Relaxed structures from a DFT study of HCl adsorbed on hydroxylated α-Al2O3(1-102), with 4.1 terminal OH and 4.1 bridging OH per nm²

They can include metastable forms and reference structures, such as a clean host or a free molecule. Learned potentials proposed many of the starting structures, and made any amorphous part.

A slab (Al60ClH21O100), relaxed in r2SCAN+rVV10 with the first 65 atoms held:
182
Lattice="10.7983 0 0 0.6738 11.2722 0 0 0 30" pbc="T T F"
H 9.309 0.597 5
H 5.128 2.852 5.002
H 0.938 5.106 5
H 7.551 7.364 5.001
H 3.372 9.616 5.002
O 9.184 0.006 5.743
O 5 2.26 5.744
O 0.815 4.515 5.743
O 7.428 6.771 5.744
O 3.245 9.024 5.744
H 6.199 1.309 6.363
H 2.016 3.564 6.362
H 8.631 5.818 6.363
H 4.444 8.073 6.362
H 11.059 10.328 6.363
O 6.59 0.655 7.027
O 2.405 2.909 7.026
O 9.019 5.164 7.027
O 4.834 7.418 7.027
O 0.65 9.673 7.026
O 1.938 0.255 7.116
O 8.552 2.51 7.116
O 4.368 4.764 7.116
O 10.981 7.018 7.116
O 6.796 9.273 7.116
Al 8.48 0.653 7.254
Al 4.296 2.907 7.255
Al 10.91 5.162 7.255
Al 6.725 7.416 7.255
Al 2.541 9.671 7.255
Al 1.013 1.689 7.575
Al 7.627 3.944 7.575
Al 3.443 6.198 7.575
Al 10.056 8.452 7.575
Al 5.872 10.707 7.576
O 10.252 0.896 8.113
O 4.387 1.123 8.067
O 6.068 3.151 8.114
O 0.202 3.378 8.067
O 1.883 5.405 8.114
O 6.816 5.633 8.067
O 8.497 7.659 8.114
O 2.631 7.887 8.067
O 4.312 9.914 8.114
O 9.245 10.141 8.067
Al 2.867 0.288 8.807
Al 9.481 2.543 8.807
Al 5.297 4.797 8.807
Al 1.112 7.052 8.807
Al 7.726 9.306 8.807
Al 6.195 1.466 8.877
Al 2.01 3.721 8.877
Al 8.624 5.976 8.878
Al 4.439 8.23 8.877
Al 11.053 10.484 8.877
O 7.992 1.322 9.22
O 1.819 1.793 9.235
O 3.807 3.576 9.22
O 8.433 4.047 9.235
O 10.421 5.831 9.22
O 4.249 6.301 9.235
O 6.236 8.085 9.22
O 10.862 8.556 9.235
O 2.051 10.34 9.22
O 6.678 10.811 9.236
O 10.095 2.154 10.536
O 5.914 4.41 10.537
O 1.725 6.665 10.534
O 8.336 8.915 10.543
O 4.16 11.172 10.537
O 5.495 1.72 10.558
O 1.308 3.977 10.554
O 7.921 6.232 10.562
O 3.738 8.487 10.556
O 10.347 10.737 10.558
Al 8.584 0.921 10.902
Al 1.105 2.057 10.929
Al 4.407 3.176 10.899
Al 7.722 4.312 10.929
Al 11.016 5.434 10.899
Al 3.534 6.571 10.927
Al 6.835 7.697 10.906
Al 10.14 8.826 10.931
Al 2.646 9.945 10.901
Al 5.971 11.075 10.934
O 7.098 0.089 11.636
O 1.231 0.347 11.607
O 2.917 2.348 11.626
O 7.843 2.602 11.609
O 9.525 4.605 11.635
O 3.663 4.858 11.606
O 5.343 6.86 11.628
O 10.272 7.112 11.612
O 1.153 9.114 11.627
O 6.094 9.366 11.624
Al 3.05 0.635 12.306
Al 6.354 1.766 12.345
Al 9.652 2.885 12.306
Al 2.174 4.024 12.328
Al 5.468 5.148 12.303
Al 8.779 6.285 12.339
Al 1.279 7.408 12.304
Al 4.6 8.537 12.339
Al 11.21 10.788 12.341
Al 7.895 9.658 12.352
O 4.856 0.535 12.709
O 9.446 0.972 12.682
O 0.664 2.799 12.695
O 5.269 3.23 12.679
O 7.276 5.055 12.713
O 1.085 5.484 12.672
O 3.088 7.304 12.696
O 7.697 7.737 12.707
O 9.703 9.559 12.718
O 3.506 9.993 12.677
O 2.325 0.91 13.99
O 6.957 1.377 14.019
O 8.936 3.161 13.992
O 2.768 3.638 14.012
O 4.759 5.414 13.997
O 9.391 5.888 14.028
O 0.56 7.669 14.002
O 5.191 8.138 14.018
O 1.004 10.399 14.018
O 7.217 9.906 14.066
Al 0.415 5.734 14.346
Al 2.794 10.265 14.35
Al 8.742 1.21 14.369
Al 1.28 2.405 14.421
Al 4.562 3.479 14.356
Al 7.868 4.623 14.426
Al 3.706 6.91 14.416
Al 6.998 8.036 14.397
Al 5.495 0.127 14.453
Al 10.298 9.187 14.46
O 10.56 1.58 15.144
O 4.688 1.811 15.12
O 0.509 4.057 15.115
O 2.925 8.567 15.1
O 6.366 3.83 15.172
O 2.19 6.081 15.16
O 7.13 6.318 15.173
O 8.801 8.299 15.238
O 4.605 10.593 15.158
O 9.551 10.817 15.165
Al 3.139 1.01 15.649
Al 9.752 3.246 15.645
Al 5.549 5.518 15.658
Al 1.376 7.78 15.651
Al 8.949 6.508 15.828
Al 4.642 8.821 15.942
Al 8.034 10.041 15.929
Al 6.459 2.044 15.993
Al 2.282 4.29 15.974
Al 11.326 11.081 15.996
O 6.35 0.217 16.124
O 2.206 2.442 16.111
O 8.828 4.684 16.113
O 4.618 6.951 16.116
O 11.264 9.211 16.126
O 8.361 2.041 16.204
O 4.167 4.3 16.212
O 10.799 6.543 16.206
O 6.511 8.804 16.195
O 2.416 11.067 16.195
H 8.812 1.405 16.869
H 4.564 3.645 16.874
H 0.4 5.877 16.859
H 6.685 8.222 16.945
H 2.796 10.415 16.868
O 10.036 0.563 17.49
O 5.767 2.723 17.499
O 1.565 4.938 17.485
O 3.97 9.443 17.478
O 8.386 6.893 17.618
H 8.616 7.802 17.992
H 5.637 2.125 18.237
H 1.431 4.328 18.211
H 3.816 8.845 18.209
Cl 8.572 9.71 18.155
H 10.363 11.229 18.151
H 8.55 6.192 18.257

A slab (Al60ClH21O100), relaxed in r2SCAN+rVV10 with the first 65 atoms held:
182
Lattice="10.7983 0 0 0.6738 11.2722 0 0 0 30" pbc="T T F"
H 9.309 0.597 5
H 5.128 2.852 5.002
H 0.938 5.106 5
H 7.551 7.364 5.001
H 3.372 9.616 5.002
O 9.184 0.006 5.743
O 5 2.26 5.744
O 0.815 4.515 5.743
O 7.428 6.771 5.744
O 3.245 9.024 5.744
H 6.199 1.309 6.363
H 2.016 3.564 6.362
H 8.631 5.818 6.363
H 4.444 8.073 6.362
H 11.059 10.328 6.363
O 6.59 0.655 7.027
O 2.405 2.909 7.026
O 9.019 5.164 7.027
O 4.834 7.418 7.027
O 0.65 9.673 7.026
O 1.938 0.255 7.116
O 8.552 2.51 7.116
O 4.368 4.764 7.116
O 10.981 7.018 7.116
O 6.796 9.273 7.116
Al 8.48 0.653 7.254
Al 4.296 2.907 7.255
Al 10.91 5.162 7.255
Al 6.725 7.416 7.255
Al 2.541 9.671 7.255
Al 1.013 1.689 7.575
Al 7.627 3.944 7.575
Al 3.443 6.198 7.575
Al 10.056 8.452 7.575
Al 5.872 10.707 7.576
O 10.252 0.896 8.113
O 4.387 1.123 8.067
O 6.068 3.151 8.114
O 0.202 3.378 8.067
O 1.883 5.405 8.114
O 6.816 5.633 8.067
O 8.497 7.659 8.114
O 2.631 7.887 8.067
O 4.312 9.914 8.114
O 9.245 10.141 8.067
Al 2.867 0.288 8.807
Al 9.481 2.543 8.807
Al 5.297 4.797 8.807
Al 1.112 7.052 8.807
Al 7.726 9.306 8.807
Al 6.195 1.466 8.877
Al 2.01 3.721 8.877
Al 8.624 5.976 8.878
Al 4.439 8.23 8.877
Al 11.053 10.484 8.877
O 7.992 1.322 9.22
O 1.819 1.793 9.235
O 3.807 3.576 9.22
O 8.433 4.047 9.235
O 10.421 5.831 9.22
O 4.249 6.301 9.235
O 6.236 8.085 9.22
O 10.862 8.556 9.235
O 2.051 10.34 9.22
O 6.678 10.811 9.236
O 10.094 2.156 10.534
O 5.907 4.406 10.543
O 1.731 6.663 10.537
O 8.339 8.917 10.536
O 4.158 11.173 10.537
O 5.492 1.723 10.562
O 1.308 3.978 10.556
O 7.917 6.228 10.558
O 3.739 8.483 10.558
O 10.351 10.74 10.554
Al 8.586 0.925 10.899
Al 1.105 2.063 10.927
Al 4.406 3.188 10.906
Al 7.711 4.317 10.931
Al 11.016 5.436 10.901
Al 3.542 6.566 10.934
Al 6.828 7.684 10.902
Al 10.148 8.82 10.929
Al 2.652 9.94 10.899
Al 5.966 11.076 10.929
O 7.096 0.096 11.635
O 1.234 0.349 11.606
O 2.914 2.351 11.628
O 7.843 2.603 11.612
O 9.522 4.605 11.627
O 3.665 4.857 11.624
O 5.343 6.852 11.636
O 10.273 7.111 11.607
O 1.161 9.111 11.626
O 6.088 9.366 11.609
Al 3.039 0.639 12.303
Al 6.35 1.776 12.339
Al 9.648 2.899 12.304
Al 2.171 4.028 12.339
Al 8.781 6.279 12.341
Al 1.294 7.398 12.306
Al 4.598 8.529 12.345
Al 7.896 9.648 12.306
Al 11.217 10.787 12.328
Al 5.465 5.149 12.352
O 4.847 0.546 12.712
O 9.454 0.975 12.672
O 0.659 2.795 12.696
O 5.268 3.228 12.707
O 7.274 5.05 12.718
O 1.077 5.484 12.677
O 3.101 7.298 12.709
O 7.691 7.735 12.682
O 9.707 9.562 12.695
O 3.513 9.993 12.679
O 2.33 0.905 13.997
O 6.962 1.379 14.028
O 8.929 3.16 14.002
O 2.761 3.629 14.018
O 9.373 5.89 14.018
O 0.569 7.673 13.99
O 5.202 8.14 14.019
O 7.18 9.924 13.993
O 1.012 10.401 14.012
O 4.788 5.397 14.066
Al 8.784 1.225 14.347
Al 0.364 5.756 14.35
Al 5.439 0.114 14.426
Al 1.276 2.401 14.416
Al 4.569 3.526 14.396
Al 6.987 7.973 14.369
Al 10.322 9.168 14.421
Al 2.806 10.242 14.355
Al 7.869 4.678 14.46
Al 3.74 6.89 14.453
O 0.496 4.058 15.1
O 8.805 8.343 15.145
O 2.932 8.574 15.12
O 9.552 10.82 15.115
O 10.559 1.572 15.16
O 4.7 1.809 15.173
O 6.372 3.79 15.238
O 2.176 6.084 15.158
O 7.122 6.308 15.165
O 4.61 10.593 15.172
Al 1.384 7.773 15.649
Al 7.997 10.009 15.645
Al 3.12 1.01 15.658
Al 9.745 3.271 15.651
Al 6.52 1.999 15.828
Al 2.212 4.312 15.941
Al 5.604 5.532 15.928
Al 8.897 6.571 15.997
Al 4.703 8.807 15.993
Al 11.325 11.054 15.974
O 6.399 0.175 16.113
O 2.188 2.442 16.116
O 8.834 4.702 16.126
O 4.594 6.98 16.124
O 11.249 9.205 16.111
O 8.37 2.034 16.206
O 4.081 4.295 16.194
O 10.785 6.558 16.195
O 6.605 8.805 16.204
O 2.411 11.063 16.211
H 8.768 1.368 16.859
H 4.255 3.714 16.945
H 0.367 5.906 16.868
H 7.055 8.169 16.869
H 2.809 10.408 16.874
O 9.934 0.429 17.485
O 1.541 4.933 17.478
O 8.28 7.324 17.492
O 4.012 9.486 17.499
O 5.957 2.385 17.617
H 6.186 3.294 17.989
H 1.387 4.335 18.209
Cl 6.142 5.202 18.155
H 7.934 6.717 18.152
H 3.884 8.889 18.238
H 10.478 11.092 18.212
H 6.124 1.686 18.259

A slab (Al60ClH21O100), relaxed in r2SCAN+rVV10 with the first 65 atoms held:
182
Lattice="10.7983 0 0 0.6738 11.2722 0 0 0 30" pbc="T T F"
H 9.309 0.597 5
H 5.128 2.852 5.002
H 0.938 5.106 5
H 7.551 7.364 5.001
H 3.372 9.616 5.002
O 9.184 0.006 5.743
O 5 2.26 5.744
O 0.815 4.515 5.743
O 7.428 6.771 5.744
O 3.245 9.024 5.744
H 6.199 1.309 6.363
H 2.016 3.564 6.362
H 8.631 5.818 6.363
H 4.444 8.073 6.362
H 11.059 10.328 6.363
O 6.59 0.655 7.027
O 2.405 2.909 7.026
O 9.019 5.164 7.027
O 4.834 7.418 7.027
O 0.65 9.673 7.026
O 1.938 0.255 7.116
O 8.552 2.51 7.116
O 4.368 4.764 7.116
O 10.981 7.018 7.116
O 6.796 9.273 7.116
Al 8.48 0.653 7.254
Al 4.296 2.907 7.255
Al 10.91 5.162 7.255
Al 6.725 7.416 7.255
Al 2.541 9.671 7.255
Al 1.013 1.689 7.575
Al 7.627 3.944 7.575
Al 3.443 6.198 7.575
Al 10.056 8.452 7.575
Al 5.872 10.707 7.576
O 10.252 0.896 8.113
O 4.387 1.123 8.067
O 6.068 3.151 8.114
O 0.202 3.378 8.067
O 1.883 5.405 8.114
O 6.816 5.633 8.067
O 8.497 7.659 8.114
O 2.631 7.887 8.067
O 4.312 9.914 8.114
O 9.245 10.141 8.067
Al 2.867 0.288 8.807
Al 9.481 2.543 8.807
Al 5.297 4.797 8.807
Al 1.112 7.052 8.807
Al 7.726 9.306 8.807
Al 6.195 1.466 8.877
Al 2.01 3.721 8.877
Al 8.624 5.976 8.878
Al 4.439 8.23 8.877
Al 11.053 10.484 8.877
O 7.992 1.322 9.22
O 1.819 1.793 9.235
O 3.807 3.576 9.22
O 8.433 4.047 9.235
O 10.421 5.831 9.22
O 4.249 6.301 9.235
O 6.236 8.085 9.22
O 10.862 8.556 9.235
O 2.051 10.34 9.22
O 6.678 10.811 9.236
O 10.091 2.151 10.543
O 5.915 4.409 10.537
O 1.726 6.662 10.536
O 8.343 8.918 10.537
O 4.154 11.174 10.534
O 5.493 1.724 10.556
O 1.304 3.974 10.558
O 7.924 6.229 10.558
O 3.737 8.486 10.554
O 10.35 10.741 10.562
Al 8.591 0.933 10.906
Al 1.097 2.063 10.931
Al 4.402 3.181 10.901
Al 7.726 4.311 10.934
Al 11.013 5.429 10.902
Al 3.534 6.565 10.928
Al 6.836 7.685 10.899
Al 10.151 8.821 10.929
Al 2.646 9.943 10.899
Al 5.963 11.081 10.928
O 7.099 0.096 11.628
O 1.229 0.348 11.612
O 2.909 2.351 11.627
O 7.849 2.603 11.624
O 9.528 4.598 11.636
O 3.66 4.856 11.607
O 5.346 6.857 11.626
O 10.272 7.111 11.608
O 1.156 9.114 11.634
O 6.092 9.367 11.606
Al 3.034 0.645 12.304
Al 6.355 1.774 12.339
Al 2.168 4.025 12.341
Al 5.479 5.144 12.306
Al 8.783 6.275 12.345
Al 1.282 7.394 12.306
Al 4.603 8.533 12.328
Al 7.897 9.657 12.303
Al 11.208 10.794 12.339
Al 9.65 2.894 12.351
O 4.843 0.541 12.696
O 9.453 0.973 12.706
O 0.66 2.795 12.717
O 5.262 3.229 12.677
O 7.285 5.044 12.709
O 1.077 5.48 12.681
O 3.093 7.308 12.694
O 7.698 7.739 12.679
O 9.705 9.564 12.712
O 3.514 9.992 12.671
O 2.316 0.906 14.001
O 6.946 1.375 14.017
O 2.759 3.636 14.018
O 4.754 5.419 13.99
O 9.386 5.886 14.019
O 0.567 7.67 13.992
O 5.197 8.146 14.012
O 7.188 9.923 13.997
O 1.022 10.397 14.028
O 8.973 3.143 14.066
Al 4.549 3.501 14.35
Al 2.844 10.242 14.346
Al 5.461 0.146 14.416
Al 8.754 1.272 14.396
Al 0.373 5.719 14.368
Al 3.709 6.914 14.421
Al 6.991 7.988 14.355
Al 10.297 9.132 14.425
Al 1.255 2.423 14.46
Al 7.925 4.636 14.452
O 4.68 1.804 15.1
O 2.191 6.088 15.144
O 7.117 6.319 15.119
O 2.938 8.566 15.115
O 10.556 1.536 15.238
O 6.361 3.83 15.158
O 0.508 4.053 15.165
O 8.795 8.338 15.171
O 4.619 10.589 15.16
O 9.559 10.827 15.172
Al 5.568 5.519 15.649
Al 1.383 7.755 15.644
Al 3.131 1.017 15.65
Al 7.978 10.027 15.658
Al 11.378 11.016 15.828
Al 6.397 2.057 15.941
Al 9.789 3.278 15.927
Al 2.284 4.317 15.995
Al 8.888 6.553 15.993
Al 4.711 8.799 15.974
O 6.373 0.187 16.115
O 2.221 2.448 16.126
O 8.779 4.726 16.123
O 4.636 6.951 16.111
O 11.257 9.193 16.112
O 8.266 2.041 16.194
O 4.171 4.303 16.194
O 10.79 6.55 16.203
O 6.596 8.809 16.211
O 2.43 11.052 16.206
H 8.441 1.458 16.944
H 4.552 3.652 16.867
H 0.443 5.914 16.868
H 6.994 8.153 16.873
H 2.829 10.385 16.859
O 5.725 2.679 17.477
O 1.667 5.072 17.49
O 8.196 7.231 17.498
O 3.995 9.447 17.485
O 10.139 0.135 17.614
H 10.365 1.049 17.98
H 5.574 2.082 18.209
Cl 10.327 2.948 18.156
H 1.324 4.466 18.152
H 8.068 6.635 18.237
H 3.864 8.837 18.212
H 10.98 10.716 18.263

A slab (Al60ClH21O100), relaxed in r2SCAN+rVV10 with the first 65 atoms held:
182
Lattice="10.7983 0 0 0.6738 11.2722 0 0 0 30" pbc="T T F"
H 9.309 0.597 5
H 5.128 2.852 5.002
H 0.938 5.106 5
H 7.551 7.364 5.001
H 3.372 9.616 5.002
O 9.184 0.006 5.743
O 5 2.26 5.744
O 0.815 4.515 5.743
O 7.428 6.771 5.744
O 3.245 9.024 5.744
H 6.199 1.309 6.363
H 2.016 3.564 6.362
H 8.631 5.818 6.363
H 4.444 8.073 6.362
H 11.059 10.328 6.363
O 6.59 0.655 7.027
O 2.405 2.909 7.026
O 9.019 5.164 7.027
O 4.834 7.418 7.027
O 0.65 9.673 7.026
O 1.938 0.255 7.116
O 8.552 2.51 7.116
O 4.368 4.764 7.116
O 10.981 7.018 7.116
O 6.796 9.273 7.116
Al 8.48 0.653 7.254
Al 4.296 2.907 7.255
Al 10.91 5.162 7.255
Al 6.725 7.416 7.255
Al 2.541 9.671 7.255
Al 1.013 1.689 7.575
Al 7.627 3.944 7.575
Al 3.443 6.198 7.575
Al 10.056 8.452 7.575
Al 5.872 10.707 7.576
O 10.252 0.896 8.113
O 4.387 1.123 8.067
O 6.068 3.151 8.114
O 0.202 3.378 8.067
O 1.883 5.405 8.114
O 6.816 5.633 8.067
O 8.497 7.659 8.114
O 2.631 7.887 8.067
O 4.312 9.914 8.114
O 9.245 10.141 8.067
Al 2.867 0.288 8.807
Al 9.481 2.543 8.807
Al 5.297 4.797 8.807
Al 1.112 7.052 8.807
Al 7.726 9.306 8.807
Al 6.195 1.466 8.877
Al 2.01 3.721 8.877
Al 8.624 5.976 8.878
Al 4.439 8.23 8.877
Al 11.053 10.484 8.877
O 7.992 1.322 9.22
O 1.819 1.793 9.235
O 3.807 3.576 9.22
O 8.433 4.047 9.235
O 10.421 5.831 9.22
O 4.249 6.301 9.235
O 6.236 8.085 9.22
O 10.862 8.556 9.235
O 2.051 10.34 9.22
O 6.678 10.811 9.236
O 10.091 2.151 10.544
O 5.915 4.408 10.537
O 1.725 6.663 10.536
O 8.344 8.918 10.536
O 4.153 11.175 10.535
O 5.493 1.724 10.556
O 1.304 3.973 10.559
O 7.924 6.229 10.557
O 3.737 8.487 10.554
O 10.35 10.741 10.562
Al 8.591 0.934 10.906
Al 1.098 2.063 10.932
Al 4.401 3.181 10.901
Al 7.726 4.311 10.934
Al 11.013 5.429 10.902
Al 3.534 6.565 10.928
Al 6.836 7.685 10.898
Al 10.151 8.821 10.929
Al 2.647 9.944 10.9
Al 5.962 11.081 10.928
O 7.098 0.096 11.627
O 1.229 0.349 11.614
O 2.908 2.351 11.629
O 7.85 2.603 11.625
O 9.528 4.597 11.637
O 3.659 4.856 11.606
O 5.345 6.857 11.625
O 10.272 7.111 11.609
O 1.156 9.115 11.635
O 6.092 9.367 11.605
Al 3.033 0.646 12.309
Al 6.355 1.774 12.339
Al 2.168 4.025 12.343
Al 5.478 5.144 12.305
Al 8.783 6.274 12.346
Al 1.282 7.394 12.307
Al 4.602 8.534 12.327
Al 7.897 9.656 12.301
Al 11.209 10.794 12.34
Al 9.651 2.894 12.353
O 4.843 0.542 12.699
O 9.452 0.974 12.707
O 0.66 2.795 12.72
O 5.26 3.229 12.677
O 7.286 5.044 12.708
O 1.077 5.481 12.682
O 3.092 7.309 12.694
O 7.698 7.738 12.677
O 9.706 9.565 12.712
O 3.514 9.994 12.673
O 2.32 0.907 14.009
O 6.945 1.375 14.015
O 2.76 3.636 14.02
O 4.752 5.421 13.986
O 9.386 5.885 14.022
O 0.567 7.67 13.993
O 5.196 8.146 14.01
O 7.188 9.918 13.993
O 1.023 10.4 14.03
O 8.971 3.142 14.069
Al 5.462 0.142 14.417
Al 8.748 1.272 14.394
Al 4.552 3.502 14.352
Al 0.374 5.719 14.37
Al 3.707 6.916 14.42
Al 6.989 7.988 14.352
Al 10.299 9.133 14.425
Al 2.848 10.247 14.35
Al 1.257 2.424 14.464
Al 7.922 4.634 14.452
O 4.683 1.808 15.116
O 6.361 3.832 15.15
O 2.19 6.09 15.145
O 7.118 6.321 15.119
O 2.938 8.567 15.114
O 10.55 1.539 15.244
O 0.506 4.054 15.167
O 8.796 8.338 15.169
O 4.619 10.59 15.163
O 9.56 10.828 15.172
Al 5.567 5.521 15.641
Al 1.383 7.756 15.646
Al 3.135 1.019 15.669
Al 7.98 10.022 15.654
Al 11.379 11.018 15.828
Al 9.788 3.276 15.927
Al 6.387 2.045 15.952
Al 2.284 4.318 15.998
Al 8.888 6.552 15.989
Al 4.71 8.8 15.976
O 6.378 0.178 16.103
O 2.216 2.451 16.128
O 8.773 4.723 16.127
O 4.636 6.951 16.109
O 11.256 9.194 16.114
O 8.254 2.041 16.21
O 4.171 4.31 16.195
O 10.789 6.55 16.204
O 6.595 8.806 16.208
O 2.429 11.054 16.213
H 8.445 1.425 16.929
H 4.552 3.664 16.874
H 0.442 5.914 16.869
H 6.989 8.154 16.872
H 2.826 10.386 16.865
O 5.625 2.603 17.47
O 1.666 5.072 17.492
O 8.203 7.233 17.497
O 3.987 9.442 17.485
O 10.134 0.133 17.618
H 10.369 1.038 17.994
Cl 10.317 2.95 18.164
H 1.325 4.466 18.155
H 8.101 6.65 18.25
H 3.868 8.841 18.221
H 6.081 2.695 18.305
H 10.968 10.702 18.257

A slab (Al60ClH21O100), relaxed in r2SCAN+rVV10 with the first 65 atoms held:
182
Lattice="10.7983 0 0 0.6738 11.2722 0 0 0 30" pbc="T T F"
H 9.309 0.597 5
H 5.128 2.852 5.002
H 0.938 5.106 5
H 7.551 7.364 5.001
H 3.372 9.616 5.002
O 9.184 0.006 5.743
O 5 2.26 5.744
O 0.815 4.515 5.743
O 7.428 6.771 5.744
O 3.245 9.024 5.744
H 6.199 1.309 6.363
H 2.016 3.564 6.362
H 8.631 5.818 6.363
H 4.444 8.073 6.362
H 11.059 10.328 6.363
O 6.59 0.655 7.027
O 2.405 2.909 7.026
O 9.019 5.164 7.027
O 4.834 7.418 7.027
O 0.65 9.673 7.026
O 1.938 0.255 7.116
O 8.552 2.51 7.116
O 4.368 4.764 7.116
O 10.981 7.018 7.116
O 6.796 9.273 7.116
Al 8.48 0.653 7.254
Al 4.296 2.907 7.255
Al 10.91 5.162 7.255
Al 6.725 7.416 7.255
Al 2.541 9.671 7.255
Al 1.013 1.689 7.575
Al 7.627 3.944 7.575
Al 3.443 6.198 7.575
Al 10.056 8.452 7.575
Al 5.872 10.707 7.576
O 10.252 0.896 8.113
O 4.387 1.123 8.067
O 6.068 3.151 8.114
O 0.202 3.378 8.067
O 1.883 5.405 8.114
O 6.816 5.633 8.067
O 8.497 7.659 8.114
O 2.631 7.887 8.067
O 4.312 9.914 8.114
O 9.245 10.141 8.067
Al 2.867 0.288 8.807
Al 9.481 2.543 8.807
Al 5.297 4.797 8.807
Al 1.112 7.052 8.807
Al 7.726 9.306 8.807
Al 6.195 1.466 8.877
Al 2.01 3.721 8.877
Al 8.624 5.976 8.878
Al 4.439 8.23 8.877
Al 11.053 10.484 8.877
O 7.992 1.322 9.22
O 1.819 1.793 9.235
O 3.807 3.576 9.22
O 8.433 4.047 9.235
O 10.421 5.831 9.22
O 4.249 6.301 9.235
O 6.236 8.085 9.22
O 10.862 8.556 9.235
O 2.051 10.34 9.22
O 6.678 10.811 9.236
O 10.095 2.148 10.539
O 5.912 4.41 10.534
O 1.724 6.665 10.537
O 8.341 8.919 10.542
O 4.158 11.173 10.534
O 5.493 1.722 10.557
O 1.305 3.976 10.557
O 7.922 6.233 10.559
O 3.737 8.485 10.556
O 10.35 10.736 10.561
Al 8.584 0.92 10.901
Al 1.105 2.058 10.93
Al 4.404 3.182 10.9
Al 7.72 4.314 10.93
Al 11.012 5.434 10.901
Al 3.534 6.572 10.928
Al 6.838 7.696 10.906
Al 10.144 8.823 10.93
Al 2.65 9.941 10.899
Al 5.969 11.074 10.932
O 7.1 0.09 11.633
O 1.233 0.346 11.611
O 2.912 2.351 11.628
O 7.846 2.599 11.609
O 9.524 4.598 11.626
O 3.659 4.861 11.607
O 5.343 6.861 11.628
O 10.272 7.113 11.61
O 1.157 9.114 11.638
O 6.094 9.367 11.619
Al 3.048 0.64 12.301
Al 6.349 1.773 12.336
Al 9.649 2.887 12.309
Al 2.168 4.032 12.333
Al 5.469 5.151 12.307
Al 8.778 6.284 12.341
Al 1.28 7.398 12.31
Al 4.609 8.529 12.343
Al 7.895 9.657 12.344
Al 11.214 10.784 12.341
O 4.853 0.535 12.702
O 9.452 0.966 12.693
O 0.659 2.795 12.705
O 5.262 3.233 12.675
O 7.274 5.049 12.7
O 1.077 5.484 12.681
O 3.089 7.305 12.702
O 7.698 7.743 12.695
O 9.71 9.566 12.726
O 3.517 9.99 12.67
O 2.326 0.908 13.994
O 6.949 1.383 14.009
O 8.933 3.142 14.005
O 2.759 3.638 14.017
O 4.75 5.415 14.001
O 9.377 5.87 14.008
O 0.554 7.665 14.003
O 5.2 8.143 14.024
O 1.031 10.416 14.03
O 7.226 9.918 14.051
Al 4.555 3.503 14.349
Al 2.849 10.24 14.343
Al 5.498 0.119 14.433
Al 8.724 1.216 14.36
Al 1.288 2.417 14.428
Al 7.886 4.666 14.43
Al 0.363 5.74 14.359
Al 3.704 6.913 14.43
Al 7.015 8.035 14.4
Al 10.262 9.133 14.456
O 4.677 1.821 15.096
O 0.509 4.057 15.126
O 7.116 6.309 15.13
O 2.931 8.564 15.111
O 10.562 1.577 15.197
O 6.359 3.834 15.165
O 2.17 6.085 15.172
O 8.797 8.314 15.213
O 4.615 10.589 15.156
O 9.572 10.844 15.202
Al 3.149 1.013 15.642
Al 9.751 3.27 15.642
Al 5.56 5.524 15.674
Al 1.375 7.764 15.654
Al 11.389 11.029 15.816
Al 8.011 10.029 15.931
Al 6.398 2.063 15.954
Al 2.276 4.304 15.99
Al 8.85 6.533 16.029
Al 4.704 8.794 15.973
O 6.339 0.228 16.099
O 2.206 2.437 16.125
O 8.819 4.68 16.104
O 4.608 6.945 16.117
O 11.264 9.205 16.103
O 8.312 2.068 16.208
O 4.159 4.303 16.212
O 10.756 6.56 16.237
O 6.561 8.774 16.223
O 2.434 11.066 16.214
H 8.526 1.46 16.928
H 4.547 3.647 16.878
H 11.146 5.906 16.893
H 6.939 8.084 16.875
H 2.837 10.379 16.855
O 5.728 2.691 17.488
O 1.569 4.943 17.498
O 7.992 7.004 17.513
O 3.964 9.456 17.473
O 10.25 0.299 17.607
H 10.227 10.931 17.983
H 0.196 0.364 18.215
H 5.611 2.08 18.216
H 8.444 7.516 18.188
H 3.865 8.873 18.226
Cl 8.645 9.969 18.161
H 1.542 4.415 18.295
